Relaxed surfaces of Sc5Sb4S (I4/m)

Miller indices refer to the conventional cell with roughly a = 9.1 Å, c = 5.8 Å. A slab's termination, or an adsorbate's site, needn't be the most stable one. Unless it was free, the lattice is the bulk crystal's, which may come from another functional.

A (001) slab (4 S, 16 Sb and 20 Sc atoms), relaxed in r2SCAN+rVV10:
40
Lattice="9.0503 0 0 0 9.0503 0 0 0 23.5509" pbc="T T F"
Sb 6.315 0.882 7.231
Sb 0.882 2.735 7.231
Sb 8.168 6.315 7.231
Sb 2.735 8.168 7.231
Sc 3.64 1.934 7.636
Sc 7.117 3.64 7.636
Sc 1.934 5.41 7.636
Sc 5.41 7.117 7.636
Sc 0 0 7.707
S 4.525 4.525 7.668
Sc 6.465 0.898 10.231
Sc 0.898 2.585 10.231
Sc 8.153 6.465 10.231
Sc 2.585 8.153 10.231
S 0 0 10.313
Sb 3.665 1.78 10.426
Sb 7.27 3.665 10.426
Sc 4.525 4.525 10.371
Sb 1.78 5.385 10.426
Sb 5.385 7.27 10.426
Sb 6.305 0.86 13.124
Sb 0.86 2.745 13.124
Sb 8.19 6.305 13.124
Sb 2.745 8.19 13.124
Sc 0 0 13.18
S 4.525 4.525 13.238
Sc 3.628 1.94 13.32
Sc 7.111 3.628 13.32
Sc 1.94 5.423 13.32
Sc 5.423 7.111 13.32
Sc 4.525 4.525 15.844
S 0 0 15.883
Sc 6.459 0.885 15.914
Sc 0.885 2.591 15.914
Sc 8.165 6.459 15.914
Sc 2.591 8.165 15.914
Sb 3.643 1.79 16.32
Sb 7.261 3.643 16.32
Sb 1.79 5.408 16.32
Sb 5.408 7.261 16.32

A (310) slab (4 S, 16 Sb and 20 Sc atoms), relaxed in r2SCAN+rVV10:
40
Lattice="5.7673 0 0 2.8836 14.3098 0 0 0 23.7787" pbc="T T F"
Sb 2.884 2.899 7.294
Sb 5.767 0.072 7.385
Sb 2.884 8.532 7.399
Sb 5.767 11.409 7.385
Sc 5.767 3.018 7.719
S 5.767 5.735 7.744
Sc 2.884 11.47 7.687
Sc 2.884 5.725 7.819
Sc 5.767 8.437 7.76
Sc 5.767 14.291 7.858
Sc 5.767 0.003 10.339
Sc 2.884 2.709 10.317
S 2.884 0.007 10.443
Sc 5.767 5.767 10.358
Sc 5.767 11.589 10.367
Sb 5.767 2.862 10.507
Sb 2.884 11.441 10.507
Sb 2.884 5.662 10.586
Sc 2.884 8.552 10.557
Sb 5.767 8.653 10.553
Sc 2.884 0.034 13.222
Sb 2.884 2.924 13.193
Sb 2.884 14.242 13.226
Sb 5.767 5.724 13.272
S 2.884 8.579 13.336
Sb 5.767 11.455 13.272
Sc 5.767 2.819 13.421
Sc 5.767 8.583 13.44
Sc 2.884 11.306 13.412
Sc 2.884 5.877 13.462
Sc 2.884 8.604 15.921
Sc 5.767 0.148 16.019
Sc 2.884 2.86 15.959
S 5.767 2.851 16.035
Sc 5.767 5.568 16.06
Sc 5.767 11.426 16.092
Sb 2.884 0.054 16.38
Sb 5.767 8.514 16.394
Sb 2.884 11.487 16.394
Sb 2.884 5.687 16.485
